Relaxed point defects in Zr4GaC3 (P63/mmc)

Each is one defect in a periodic cell, named by the atoms that it adds and removes. Nearby atoms may have rearranged, and its site needn't be the most stable one. Unless it was free, the lattice is the bulk crystal's, which may come from another functional.

One interstitial He atom (C24Ga8HeZr32), relaxed in r2SCAN with the lattice free:
65
Lattice="6.7027 0.0021 0.0062 3.3495 -5.8037 0.009 -0.0229 0.0254 -24.908" pbc="T T T"
Zr 6.648 -3.821 -23.651
Zr 1.628 -0.905 -23.657
Zr 3.312 -3.825 -23.645
Zr 4.974 -0.912 -23.64
C 4.975 -4.786 -22.206
C 3.302 -1.866 -22.192
C 6.642 -1.882 -22.198
C 8.34 -4.795 -22.144
Zr 8.311 -2.82 -21.084
Zr 10.015 -5.775 -20.979
Zr 6.622 -5.741 -20.973
Zr 4.987 -2.847 -21.018
He 9.036 -4.134 -19.61
Ga 4.723 -4.696 -18.66
Ga 6.704 -3.079 -18.697
Ga 2.155 -1.333 -18.704
Ga 4.969 -0.972 -18.691
Zr 6.675 -5.775 -16.434
Zr 5 -2.896 -16.394
Zr 6.704 -0.011 -16.429
Zr 1.662 -2.882 -16.35
C 8.38 -4.831 -15.263
C 5.013 -4.828 -15.206
C 3.335 -1.906 -15.228
C 6.696 -1.931 -15.227
Zr 3.348 -3.865 -13.769
Zr 6.684 -3.862 -13.763
Zr 5.013 -0.953 -13.782
Zr 1.668 -0.945 -13.774
C 5.016 -2.887 -12.46
C 3.343 0.014 -12.461
C 10.038 -5.787 -12.449
C 8.365 -2.888 -12.45
Zr 3.34 -1.92 -11.152
Zr 5.013 -4.821 -11.139
Zr 8.365 -4.822 -11.145
Zr 6.688 -1.917 -11.149
C 3.339 -3.854 -9.677
C 6.685 -3.853 -9.676
C 5.013 -0.95 -9.676
C 1.662 -0.949 -9.686
Zr 6.686 -5.786 -8.509
Zr 10.038 -5.785 -8.503
Zr 5.011 -2.883 -8.51
Zr 8.363 -2.883 -8.521
Ga 5.01 -4.82 -6.253
Ga 3.299 -1.917 -6.258
Ga 6.715 -1.934 -6.255
Ga 8.356 -4.789 -6.25
Zr 6.681 -5.781 -3.994
Zr 10.032 -5.781 -3.994
Zr 5.006 -2.879 -4.002
Zr 8.357 -2.879 -3.985
C 3.332 -3.848 -2.834
C 6.677 -3.846 -2.829
C 1.654 -0.943 -2.835
C 5.006 -0.944 -2.837
Zr 5.002 -4.811 -1.367
Zr 8.355 -4.813 -1.356
Zr 3.33 -1.911 -1.363
Zr 6.678 -1.908 -1.361
C 5.002 -2.876 -0.052
C 8.353 -2.876 -0.054
C 6.681 -5.779 -0.049
C 10.026 -5.774 -0.047

Cu in place of one Zr atom (C42CuGa14Zr55), relaxed in r2SCAN:
112
Lattice="-8.3695 -2.8993 0 6.6956 -5.7986 0 0 0 24.8342" pbc="T T T"
C -3.347 -5.793 0.014
C 0 -5.796 0.012
C 3.346 -5.8 0.012
C -5.018 -2.903 0.014
C -1.679 -2.901 0.014
C 1.676 -2.901 0.012
C 0 0 0.031
Zr -1.672 -6.782 1.34
Zr 1.662 -6.767 1.327
Zr -6.711 -3.859 1.34
Zr -3.348 -3.866 1.328
Zr 0.004 -3.854 1.327
Zr 3.356 -3.875 1.327
Zr -1.66 -0.956 1.34
C 0.034 -7.707 2.754
C -5.032 -4.823 2.813
C -1.677 -4.846 2.813
C 1.674 -4.832 2.818
C 4.983 -4.815 2.754
C 0.004 -1.975 2.754
C -3.334 -1.928 2.813
Cu 0 0 3.713
Zr -3.324 -5.837 3.958
Zr -0.006 -5.844 3.964
Zr 3.39 -5.781 3.964
Zr -5.067 -2.901 3.958
Zr -1.653 -2.86 3.958
Zr 1.638 -2.872 3.964
Ga -1.627 -6.993 6.184
Ga 1.633 -6.815 6.21
Ga -3.348 -3.866 6.207
Ga 3.412 -3.876 6.21
Ga -6.916 -3.793 6.184
Ga -0.023 -3.805 6.21
Ga -1.5 -0.812 6.184
Zr -0.003 -5.8 8.446
Zr 3.35 -5.8 8.446
Zr 1.674 -2.897 8.446
Zr -3.342 -5.809 8.452
Zr -5.034 -2.899 8.452
Zr -1.668 -2.889 8.452
Zr 0 0 8.53
C 0.011 -7.721 9.648
C -5.017 -4.839 9.618
C -1.671 -4.825 9.618
C 1.674 -4.832 9.612
C 5.007 -4.828 9.648
C -3.356 -1.934 9.618
C 0.004 -1.948 9.648
Zr -1.672 -6.758 11.106
Zr 1.673 -6.766 11.093
Zr -6.691 -3.87 11.106
Zr -3.348 -3.866 11.09
Zr -0.001 -3.865 11.093
Zr 3.349 -3.866 11.093
Zr -1.68 -0.968 11.106
C -3.348 -5.797 12.412
C 0.001 -5.798 12.413
C 3.347 -5.798 12.413
C -5.021 -2.9 12.412
C -1.675 -2.9 12.412
C 1.674 -2.9 12.413
C 0 0 12.416
Zr 0.001 -7.731 13.726
Zr -5.02 -4.833 13.725
Zr -1.674 -4.831 13.725
Zr 1.674 -4.832 13.725
Zr 5.021 -4.831 13.726
Zr -3.349 -1.934 13.725
Zr -0.001 -1.934 13.726
C -1.674 -6.765 15.197
C 1.674 -6.765 15.196
C -6.695 -3.865 15.197
C -3.348 -3.866 15.195
C 0.001 -3.866 15.196
C 3.348 -3.866 15.196
C -1.674 -0.967 15.197
Zr -3.348 -5.798 16.362
Zr 0 -5.798 16.363
Zr 3.347 -5.799 16.363
Zr -5.021 -2.9 16.362
Zr -1.674 -2.9 16.362
Zr 1.674 -2.899 16.363
Zr 0 0 16.363
Ga 0.004 -7.731 18.629
Ga -5.018 -4.826 18.628
Ga -1.681 -4.832 18.628
Ga 1.674 -4.832 18.627
Ga 5.02 -4.828 18.629
Ga -3.344 -1.939 18.628
Ga -0.002 -1.937 18.629
Zr -3.349 -5.799 20.889
Zr -0.002 -5.798 20.887
Zr 3.348 -5.801 20.887
Zr -5.021 -2.898 20.889
Zr -1.673 -2.9 20.889
Zr 1.676 -2.898 20.887
Zr 0 0 20.89
C -1.674 -6.765 22.067
C 1.672 -6.764 22.065
C -6.695 -3.865 22.067
C -3.348 -3.866 22.063
C 0.001 -3.865 22.065
C 3.348 -3.868 22.065
C -1.674 -0.967 22.067
Zr 0 -7.732 23.523
Zr -5.025 -4.831 23.531
Zr -1.674 -4.835 23.531
Zr 1.674 -4.832 23.523
Zr 5.022 -4.832 23.523
Zr -3.345 -1.931 23.531
Zr 0 -1.933 23.523

Cu in place of one Ga atom (C42CuGa13Zr56), relaxed in r2SCAN:
112
Lattice="-8.3695 -2.8993 0 6.6956 -5.7986 0 0 0 24.8342" pbc="T T T"
C -1.682 -8.689 0.012
C -3.355 -5.792 0.014
C -0.012 -5.789 0.012
C 3.341 -5.789 0.009
C -5.029 -2.894 0.007
C -1.682 -2.894 0.011
C 1.667 -2.893 0.012
Zr -1.679 -6.756 1.343
Zr 1.664 -6.761 1.321
Zr -6.706 -3.851 1.313
Zr -3.359 -3.859 1.329
Zr -0.012 -3.863 1.315
Zr 3.347 -3.856 1.315
Zr -1.683 -0.961 1.32
C -0.019 -7.715 2.78
C -5.005 -4.832 2.795
C -1.687 -4.837 2.833
C 1.66 -4.836 2.778
C 5.023 -4.809 2.824
C -3.359 -1.928 2.777
C -0.015 -1.917 2.777
Zr 3.349 -5.79 3.94
Zr 1.662 -2.896 3.905
Zr -3.383 -5.777 3.998
Zr 0.019 -5.781 3.978
Zr -5.055 -2.875 3.953
Zr -1.691 -2.893 3.953
Zr -0.002 -0.016 3.965
Cu -0.502 -7.459 6.209
Ga 1.876 -6.772 6.209
Ga -6.667 -4.065 6.209
Ga 3.134 -3.912 6.209
Ga -3.435 -3.674 6.209
Ga 0.071 -3.697 6.209
Ga -1.709 -1.025 6.209
Zr -3.382 -5.777 8.421
Zr 0.019 -5.781 8.441
Zr 3.349 -5.791 8.479
Zr -5.055 -2.876 8.466
Zr -1.691 -2.893 8.466
Zr 1.662 -2.896 8.513
Zr -0.002 -0.016 8.454
C -0.018 -7.715 9.639
C -5.005 -4.832 9.624
C -1.686 -4.838 9.586
C 1.66 -4.836 9.641
C 5.023 -4.809 9.595
C -3.359 -1.928 9.641
C -0.015 -1.918 9.642
Zr -1.679 -6.756 11.076
Zr 1.664 -6.761 11.098
Zr -6.706 -3.851 11.106
Zr -3.359 -3.859 11.09
Zr -0.012 -3.863 11.104
Zr 3.347 -3.856 11.104
Zr -1.683 -0.961 11.098
C -1.682 -8.689 12.407
C -3.355 -5.792 12.405
C -0.011 -5.79 12.407
C 3.342 -5.789 12.41
C -5.028 -2.895 12.412
C -1.682 -2.894 12.408
C 1.667 -2.893 12.407
Zr -0.008 -7.722 13.722
Zr -5.03 -4.825 13.721
Zr -1.684 -4.825 13.717
Zr 1.666 -4.827 13.722
Zr 5.017 -4.826 13.718
Zr -3.356 -1.927 13.721
Zr -0.008 -1.925 13.722
C -1.682 -6.758 15.188
C 1.666 -6.758 15.191
C -6.704 -3.859 15.192
C -3.355 -3.858 15.191
C -0.007 -3.859 15.193
C 3.339 -3.858 15.191
C -1.683 -0.96 15.191
Zr -3.356 -5.792 16.351
Zr -0.009 -5.792 16.354
Zr 3.341 -5.792 16.356
Zr 6.687 -5.791 16.354
Zr -5.03 -2.892 16.358
Zr -1.682 -2.893 16.356
Zr 1.666 -2.893 16.355
Ga -0.02 -7.724 18.626
Ga -5.018 -4.834 18.626
Ga -1.686 -4.839 18.626
Ga 1.666 -4.826 18.626
Ga 5.015 -4.811 18.626
Ga -3.351 -1.925 18.626
Ga -0.008 -1.92 18.626
Zr -3.356 -5.792 20.902
Zr -0.009 -5.792 20.898
Zr 3.341 -5.791 20.897
Zr 6.687 -5.791 20.898
Zr -5.03 -2.892 20.895
Zr -1.682 -2.893 20.897
Zr 1.666 -2.892 20.897
C -1.682 -6.758 22.065
C 1.666 -6.758 22.062
C -6.704 -3.859 22.061
C -3.355 -3.857 22.062
C -0.007 -3.859 22.06
C 3.339 -3.858 22.062
C -1.683 -0.96 22.062
Zr -0.008 -7.722 23.531
Zr -5.03 -4.824 23.532
Zr -1.684 -4.825 23.536
Zr 1.666 -4.827 23.531
Zr 5.017 -4.825 23.535
Zr -3.357 -1.926 23.531
Zr -0.009 -1.925 23.531

Cu in place of one C atom (C41CuGa14Zr56), relaxed in r2SCAN:
112
Lattice="-8.3695 -2.8993 0 6.6956 -5.7986 0 0 0 24.8342" pbc="T T T"
C -3.352 -5.8 -0.001
C -0.003 -5.795 0.001
C 3.346 -5.803 0.001
C -5.02 -2.895 -0.001
C -1.671 -2.903 -0.001
C 1.678 -2.898 0.001
Cu 0 0 0
Zr 1.654 -6.77 1.323
Zr -3.348 -3.866 1.335
Zr 3.362 -3.881 1.323
Zr 0.006 -3.846 1.323
Zr -1.673 -6.62 1.42
Zr -6.571 -3.939 1.42
Zr -1.8 -1.038 1.42
C 0.01 -7.724 2.81
C -5.017 -4.833 2.797
C -1.676 -4.827 2.797
C 1.674 -4.832 2.796
C 5.01 -4.827 2.81
C -3.351 -1.937 2.797
C 0.001 -1.945 2.81
Zr 0 0 3.935
Zr -3.366 -5.797 4.005
Zr 0.019 -5.794 3.987
Zr 3.334 -5.784 3.987
Zr -5.011 -2.884 4.005
Zr -1.666 -2.916 4.005
Zr 1.668 -2.918 3.987
Ga -1.659 -6.804 6.222
Ga 1.668 -6.731 6.237
Ga -6.737 -3.859 6.222
Ga -3.348 -3.866 6.236
Ga 0.032 -3.878 6.237
Ga 3.321 -3.888 6.237
Ga -1.648 -0.934 6.222
Zr -3.347 -5.801 8.472
Zr -0.002 -5.799 8.482
Zr 3.349 -5.8 8.482
Zr -5.024 -2.898 8.472
Zr -1.672 -2.897 8.472
Zr 1.674 -2.898 8.482
Zr 0 0 8.489
C 0.002 -7.731 9.646
C -5.02 -4.831 9.639
C -1.675 -4.831 9.639
C 1.674 -4.832 9.647
C 5.02 -4.831 9.646
C -3.348 -1.935 9.639
C 0 -1.935 9.646
Zr -1.674 -6.763 11.109
Zr 1.674 -6.765 11.107
Zr -6.694 -3.866 11.109
Zr -3.348 -3.866 11.104
Zr 0 -3.866 11.107
Zr 3.348 -3.865 11.107
Zr -1.675 -0.968 11.109
C -3.348 -5.799 12.416
C 0 -5.799 12.418
C 3.348 -5.799 12.418
C -5.022 -2.899 12.416
C -1.674 -2.899 12.416
C 1.674 -2.899 12.418
C 0 0 12.417
Zr 0.001 -7.73 13.726
Zr -5.022 -4.833 13.727
Zr -1.673 -4.832 13.727
Zr 1.674 -4.832 13.731
Zr 5.02 -4.832 13.726
Zr -3.348 -1.933 13.727
Zr 0.001 -1.934 13.726
C -1.674 -6.763 15.189
C 1.674 -6.763 15.195
C -6.694 -3.867 15.189
C -3.348 -3.866 15.188
C 0.002 -3.867 15.195
C 3.346 -3.867 15.195
C -1.676 -0.967 15.189
Zr 0 0 16.345
Zr -3.348 -5.8 16.352
Zr -0.002 -5.801 16.362
Zr 3.351 -5.799 16.362
Zr -5.023 -2.898 16.352
Zr -1.672 -2.899 16.352
Zr 1.673 -2.896 16.362
Ga -0.026 -7.764 18.613
Ga -4.995 -4.81 18.597
Ga -1.706 -4.82 18.597
Ga 1.674 -4.832 18.598
Ga 5.063 -4.838 18.613
Ga -3.342 -1.967 18.597
Ga -0.015 -1.894 18.613
Zr -3.342 -5.78 20.848
Zr -0.008 -5.782 20.829
Zr 3.337 -5.814 20.829
Zr -5.008 -2.913 20.848
Zr -1.693 -2.904 20.848
Zr 1.692 -2.901 20.829
Zr 0 0 20.899
C -1.675 -6.753 22.024
C 1.677 -6.761 22.037
C -6.684 -3.871 22.024
C -3.348 -3.866 22.038
C 0.002 -3.871 22.037
C 3.343 -3.865 22.037
C -1.684 -0.974 22.024
Zr 0.126 -7.66 23.415
Zr 4.897 -4.758 23.415
Zr -0.001 -2.078 23.415
Zr -1.68 -4.852 23.511
Zr -5.036 -4.817 23.511
Zr 1.674 -4.832 23.499
Zr -3.328 -1.928 23.511

Si in place of one Zr atom (C42Ga14SiZr55), relaxed in r2SCAN:
112
Lattice="-8.3695 -2.8993 0 6.6956 -5.7986 0 0 0 24.8342" pbc="T T T"
C -1.667 -8.693 0.013
C -3.342 -5.796 0.023
C 0.007 -5.785 0.025
C 3.348 -5.797 0.026
C -5.017 -2.894 0.022
C -1.665 -2.895 0.023
C 1.688 -2.9 0.028
Zr -1.664 -6.758 1.313
Zr 1.672 -6.764 1.331
Zr -6.689 -3.863 1.312
Zr -3.341 -3.862 1.338
Zr 0.009 -3.856 1.332
Zr 3.36 -3.865 1.331
Zr -1.667 -0.959 1.312
C -0.068 -7.766 2.808
C 5.113 -4.875 2.815
C -5.01 -4.838 2.823
C -1.66 -4.822 2.821
C 1.677 -4.828 2.834
C -3.352 -1.93 2.807
C 0.011 -1.828 2.82
Si -1.651 -8.68 3.56
Zr -3.304 -5.819 3.975
Zr -0.005 -5.821 3.984
Zr 3.387 -5.796 3.967
Zr -5.054 -2.914 3.967
Zr 1.663 -2.869 3.981
Zr -1.666 -2.849 3.963
Ga -1.679 -7.011 6.17
Ga 1.709 -6.817 6.206
Ga 3.427 -3.905 6.205
Ga -6.905 -3.77 6.174
Ga -3.349 -3.809 6.208
Ga -0.049 -3.8 6.206
Ga -1.603 -0.907 6.203
Zr -3.348 -5.803 8.445
Zr -0.004 -5.8 8.434
Zr 1.675 -2.9 8.435
Zr 3.347 -5.804 8.459
Zr -5.026 -2.897 8.453
Zr -1.674 -2.896 8.464
Zr -0.007 -0.006 8.516
C 0.005 -7.724 9.631
C -5.018 -4.84 9.612
C -1.671 -4.832 9.615
C 1.667 -4.832 9.608
C 5.008 -4.826 9.639
C -3.358 -1.936 9.632
C 0.004 -1.948 9.637
Zr -1.674 -6.76 11.098
Zr 1.671 -6.766 11.091
Zr -6.692 -3.871 11.099
Zr -3.35 -3.868 11.09
Zr 0 -3.868 11.088
Zr 3.347 -3.865 11.089
Zr -1.681 -0.97 11.106
C -3.348 -5.799 12.408
C -0.001 -5.799 12.409
C 3.346 -5.798 12.41
C -5.023 -2.901 12.408
C -1.675 -2.9 12.409
C 1.673 -2.9 12.408
C 0 -0.001 12.411
Zr 0 -7.731 13.722
Zr -5.021 -4.833 13.721
Zr -1.675 -4.832 13.721
Zr 1.674 -4.833 13.721
Zr 5.021 -4.832 13.722
Zr -3.349 -1.934 13.722
Zr 0 -1.934 13.722
C -1.673 -6.765 15.194
C 1.674 -6.765 15.193
C -6.695 -3.866 15.194
C -3.347 -3.866 15.191
C 0.001 -3.866 15.193
C 3.348 -3.866 15.193
C -1.674 -0.966 15.196
Zr -3.347 -5.798 16.358
Zr 0.001 -5.798 16.359
Zr 3.348 -5.799 16.36
Zr -5.021 -2.9 16.358
Zr -1.673 -2.899 16.358
Zr 1.675 -2.899 16.359
Zr 0.001 0 16.361
Ga 0.013 -7.728 18.631
Ga -5.011 -4.826 18.631
Ga -1.678 -4.824 18.631
Ga 1.673 -4.827 18.631
Ga 5.02 -4.821 18.631
Ga -3.348 -1.945 18.63
Ga 0.006 -1.94 18.631
Zr -1.668 -8.695 20.899
Zr -3.343 -5.795 20.901
Zr 0.004 -5.793 20.9
Zr 3.352 -5.797 20.899
Zr -5.016 -2.896 20.901
Zr -1.669 -2.896 20.9
Zr 1.681 -2.896 20.901
C -1.668 -6.761 22.068
C 1.68 -6.761 22.07
C -6.69 -3.862 22.069
C -3.342 -3.862 22.073
C 0.006 -3.863 22.071
C 3.353 -3.863 22.07
C -1.669 -0.963 22.068
Zr 0.008 -7.726 23.529
Zr -5.012 -4.83 23.535
Zr -1.668 -4.824 23.535
Zr 1.68 -4.828 23.537
Zr 5.026 -4.828 23.529
Zr -3.344 -1.931 23.535
Zr 0.007 -1.931 23.53

Si in place of one Ga atom (C42Ga13SiZr56), relaxed in r2SCAN:
112
Lattice="-8.3695 -2.8993 0 6.6956 -5.7986 0 0 0 24.8342" pbc="T T T"
C -1.673 -8.697 0.011
C -3.347 -5.8 0.011
C -0.002 -5.798 0.011
C 3.348 -5.798 0.009
C -5.022 -2.9 0.009
C -1.673 -2.899 0.009
C 1.674 -2.899 0.011
Zr -1.674 -6.765 1.336
Zr 1.67 -6.764 1.321
Zr -6.698 -3.864 1.324
Zr -3.347 -3.87 1.321
Zr 0 -3.868 1.324
Zr 3.35 -3.865 1.324
Zr -1.671 -0.964 1.321
C -0.008 -7.727 2.804
C -5.017 -4.836 2.789
C -1.674 -4.841 2.804
C 1.669 -4.834 2.789
C 5.029 -4.828 2.804
C -3.348 -1.933 2.773
C 0.001 -1.927 2.789
Zr 3.343 -5.803 3.942
Zr -5.015 -2.901 3.942
Zr -1.675 -2.893 3.942
Zr 1.674 -2.899 3.945
Zr -3.348 -5.799 3.988
Zr 0 -5.798 3.988
Zr 0 0 3.988
Si -1.674 -6.765 6.209
Ga 1.743 -6.815 6.209
Ga -6.61 -3.91 6.209
Ga 3.267 -3.918 6.209
Ga -3.339 -3.781 6.209
Ga -0.005 -3.769 6.209
Ga -1.752 -1.001 6.209
Zr -3.348 -5.799 8.429
Zr 0 -5.798 8.429
Zr 0 0 8.429
Zr 3.343 -5.803 8.476
Zr -5.015 -2.901 8.476
Zr -1.675 -2.893 8.476
Zr 1.674 -2.899 8.472
C -0.008 -7.727 9.613
C -5.017 -4.836 9.628
C -1.674 -4.841 9.613
C 1.669 -4.834 9.628
C 5.029 -4.828 9.613
C -3.348 -1.933 9.644
C 0.001 -1.927 9.628
Zr -1.674 -6.765 11.081
Zr 1.67 -6.764 11.096
Zr -6.698 -3.864 11.093
Zr -3.347 -3.87 11.096
Zr 0 -3.868 11.093
Zr 3.35 -3.865 11.093
Zr -1.671 -0.964 11.096
C -1.673 -8.697 12.406
C -3.347 -5.8 12.406
C -0.002 -5.798 12.406
C 3.348 -5.798 12.408
C -5.022 -2.9 12.408
C -1.673 -2.899 12.408
C 1.674 -2.899 12.406
Zr -0.001 -7.731 13.719
Zr -5.022 -4.832 13.72
Zr -1.674 -4.833 13.719
Zr 1.674 -4.832 13.72
Zr 5.022 -4.832 13.719
Zr -3.348 -1.933 13.721
Zr 0 -1.933 13.72
C -1.674 -6.765 15.189
C 1.674 -6.765 15.191
C -6.696 -3.866 15.19
C -3.348 -3.866 15.191
C 0 -3.866 15.19
C 3.348 -3.866 15.19
C -1.674 -0.966 15.191
Zr -3.348 -5.799 16.357
Zr 0 -5.799 16.357
Zr 3.348 -5.798 16.357
Zr -5.022 -2.899 16.357
Zr -1.674 -2.9 16.357
Zr 1.674 -2.899 16.357
Zr 0 0 16.357
Ga -0.003 -7.731 18.626
Ga -5.02 -4.834 18.626
Ga -1.673 -4.835 18.626
Ga 1.672 -4.833 18.626
Ga 5.024 -4.83 18.626
Ga -3.348 -1.933 18.626
Ga 0 -1.931 18.626
Zr -3.348 -5.799 20.895
Zr 0 -5.799 20.895
Zr 3.348 -5.798 20.894
Zr -5.022 -2.899 20.894
Zr -1.674 -2.9 20.894
Zr 1.674 -2.899 20.894
Zr 0 0 20.895
C -1.674 -6.765 22.062
C 1.674 -6.765 22.061
C -6.696 -3.866 22.061
C -3.348 -3.866 22.061
C 0 -3.866 22.061
C 3.348 -3.866 22.061
C -1.674 -0.966 22.061
Zr -0.001 -7.731 23.532
Zr -5.022 -4.832 23.531
Zr -1.674 -4.833 23.532
Zr 1.674 -4.832 23.531
Zr 5.022 -4.832 23.532
Zr -3.348 -1.933 23.53
Zr 0 -1.933 23.531

Si in place of one C atom (C41Ga14SiZr56), relaxed in r2SCAN:
112
Lattice="-8.3695 -2.8993 0 6.6956 -5.7986 0 0 0 24.8342" pbc="T T T"
C -1.674 -8.695 0.008
C -3.345 -5.8 0.008
C -0.003 -5.8 0.008
C 3.35 -5.798 0.012
C -5.023 -2.897 0.012
C -1.675 -2.901 0.012
C 1.674 -2.899 0.016
Zr -1.674 -6.765 1.316
Zr 1.672 -6.765 1.323
Zr -6.694 -3.865 1.322
Zr -3.347 -3.867 1.323
Zr -0.001 -3.865 1.322
Zr 3.348 -3.867 1.322
Zr -1.673 -0.965 1.323
C 0.001 -7.732 2.783
C -5.022 -4.832 2.786
C -1.674 -4.831 2.783
C 1.674 -4.832 2.786
C 5.021 -4.833 2.783
C -3.348 -1.933 2.789
C 0 -1.933 2.786
Zr -1.674 -8.696 3.946
Zr -3.347 -5.799 3.946
Zr -0.001 -5.799 3.946
Zr 3.347 -5.798 3.952
Zr -5.022 -2.9 3.952
Zr -1.673 -2.899 3.952
Zr 1.674 -2.899 3.952
Ga -1.674 -6.765 6.199
Ga 1.654 -6.763 6.199
Ga -6.707 -3.854 6.198
Ga -3.34 -3.884 6.199
Ga -0.005 -3.882 6.198
Ga 3.364 -3.862 6.198
Ga -1.662 -0.951 6.199
Zr 3.348 -5.798 8.443
Zr -5.022 -2.9 8.443
Zr -1.673 -2.9 8.443
Zr 1.674 -2.899 8.44
Zr -1.673 -8.695 8.451
Zr -3.346 -5.801 8.451
Zr -0.003 -5.799 8.451
C 0 -7.731 9.615
C -5.022 -4.832 9.611
C -1.674 -4.832 9.615
C 1.675 -4.832 9.611
C 5.022 -4.832 9.615
C -3.348 -1.933 9.607
C 0 -1.934 9.611
Zr -1.674 -6.765 11.089
Zr 1.674 -6.76 11.07
Zr -6.697 -3.872 11.074
Zr -3.352 -3.868 11.07
Zr 0.006 -3.864 11.074
Zr 3.343 -3.862 11.074
Zr -1.67 -0.969 11.07
C -3.354 -5.796 12.387
C 0.005 -5.794 12.387
C 3.34 -5.803 12.382
C -5.014 -2.904 12.382
C -1.674 -2.89 12.382
C 1.674 -2.899 12.389
C 0.001 -0.007 12.387
Zr 0.058 -7.765 13.675
Zr 4.964 -4.865 13.675
Zr -5.023 -4.837 13.711
Zr -1.674 -4.765 13.675
Zr 1.67 -4.829 13.711
Zr -3.348 -1.933 13.707
Zr 0.005 -1.931 13.711
C 1.698 -6.741 15.186
C -6.694 -3.881 15.174
C -3.38 -3.857 15.186
C 0.012 -3.857 15.174
C 3.334 -3.859 15.174
C -1.665 -0.999 15.186
Si -1.674 -6.765 15.307
Zr 3.388 -5.801 16.326
Zr -5.04 -2.864 16.326
Zr -1.696 -2.933 16.326
Zr 1.674 -2.899 16.316
Zr -3.534 -5.702 16.528
Zr 0.176 -5.686 16.528
Zr 0.01 -0.209 16.528
Ga -3.348 -1.933 18.624
Ga 0.195 -7.762 18.657
Ga 4.897 -4.986 18.657
Ga -5.268 -4.684 18.658
Ga 1.925 -4.693 18.658
Ga -1.745 -4.648 18.657
Ga -0.005 -2.22 18.658
Zr -3.361 -5.801 20.862
Zr 0.005 -5.787 20.862
Zr 3.34 -5.808 20.941
Zr -5.01 -2.902 20.941
Zr -1.678 -2.888 20.941
Zr 1.674 -2.899 20.949
Zr 0.008 -0.01 20.862
C -1.674 -6.765 22.014
C 1.66 -6.76 22.078
C -6.7 -3.861 22.081
C -3.346 -3.881 22.078
C -0.002 -3.872 22.081
C 3.354 -3.864 22.081
C -1.662 -0.957 22.078
Zr -0.005 -7.728 23.526
Zr -5.017 -4.836 23.542
Zr -1.675 -4.838 23.526
Zr 1.668 -4.835 23.542
Zr 5.027 -4.83 23.526
Zr 0.001 -1.926 23.542
Zr -3.348 -1.933 23.553

Sb in place of one Zr atom (C42Ga14SbZr55), relaxed in r2SCAN:
112
Lattice="-8.3695 -2.8993 0 6.6956 -5.7986 0 0 0 24.8342" pbc="T T T"
C 0 0 0.006
Zr -1.677 -6.771 1.299
Zr 1.674 -6.765 1.278
Zr -6.7 -3.86 1.299
Zr -3.348 -3.866 1.288
Zr 0 -3.866 1.278
Zr 3.347 -3.866 1.278
Zr -1.667 -0.966 1.299
C 0.03 -7.718 2.748
C 4.995 -4.813 2.748
C -0.003 -1.965 2.748
C -1.684 -4.85 2.755
C -5.032 -4.814 2.755
C 1.674 -4.832 2.755
C -3.327 -1.933 2.755
Zr -3.361 -5.793 3.923
Zr 0.007 -5.807 3.914
Zr 3.352 -5.788 3.914
Zr -5.01 -2.891 3.923
Zr -1.672 -2.914 3.923
Zr 1.663 -2.901 3.914
Sb 0 0 4.046
Ga 1.652 -6.676 6.213
Ga -3.348 -3.866 6.215
Ga 0.088 -3.891 6.213
Ga 3.282 -3.929 6.213
Ga -1.678 -6.111 6.254
Ga -6.127 -4.189 6.254
Ga -2.238 -1.297 6.254
Zr 0 0 8.443
Zr -3.373 -5.786 8.492
Zr 0.006 -5.788 8.509
Zr 3.336 -5.799 8.509
Zr -4.999 -2.884 8.492
Zr -1.672 -2.927 8.492
Zr 1.68 -2.909 8.509
C -0.019 -7.747 9.627
C 5.045 -4.841 9.627
C -0.004 -1.908 9.627
C -5.025 -4.826 9.685
C -1.677 -4.838 9.685
C 1.674 -4.832 9.687
C -3.341 -1.933 9.685
Zr -1.678 -6.767 11.112
Zr 1.678 -6.766 11.126
Zr -6.695 -3.861 11.112
Zr -3.348 -3.866 11.12
Zr -0.002 -3.869 11.126
Zr 3.346 -3.862 11.126
Zr -1.67 -0.969 11.112
C -3.346 -5.802 12.435
C 0 -5.8 12.432
C 3.35 -5.798 12.432
C -5.025 -2.899 12.435
C -1.672 -2.896 12.435
C 1.673 -2.898 12.432
C 0 0 12.432
Zr -0.002 -7.73 13.737
Zr -5.02 -4.831 13.74
Zr -1.675 -4.831 13.74
Zr 1.674 -4.832 13.741
Zr 5.022 -4.834 13.737
Zr -3.348 -1.934 13.74
Zr 0.002 -1.932 13.737
C -1.672 -6.766 15.208
C 1.675 -6.765 15.209
C -6.697 -3.867 15.208
C -3.348 -3.866 15.204
C 0 -3.867 15.209
C 3.347 -3.865 15.209
C -1.674 -0.965 15.208
Zr -3.348 -5.798 16.369
Zr -0.001 -5.798 16.37
Zr 3.348 -5.799 16.37
Zr -5.022 -2.9 16.369
Zr -1.674 -2.899 16.369
Zr 1.675 -2.899 16.37
Zr 0 0 16.368
Ga 0.005 -7.735 18.624
Ga -5.012 -4.831 18.623
Ga -1.68 -4.824 18.623
Ga 1.674 -4.832 18.625
Ga 5.022 -4.826 18.624
Ga -3.352 -1.942 18.623
Ga -0.005 -1.936 18.624
Zr -3.348 -5.799 20.874
Zr -0.003 -5.798 20.873
Zr 3.349 -5.801 20.873
Zr -5.021 -2.899 20.874
Zr -1.674 -2.9 20.874
Zr 1.676 -2.897 20.873
Zr 0 0 20.877
C -1.674 -6.766 22.045
C 1.675 -6.764 22.042
C -6.696 -3.865 22.045
C -3.348 -3.866 22.044
C 0.001 -3.867 22.042
C 3.346 -3.866 22.042
C -1.673 -0.966 22.045
Zr 0 -7.732 23.5
Zr -5.022 -4.83 23.501
Zr -1.675 -4.833 23.501
Zr 1.674 -4.832 23.496
Zr 5.022 -4.832 23.5
Zr -3.346 -1.934 23.501
Zr 0 -1.932 23.5
C -3.347 -5.799 24.816
C 0 -5.797 24.819
C 3.346 -5.8 24.819
C -5.023 -2.9 24.816
C -1.674 -2.898 24.816
C 1.676 -2.9 24.819
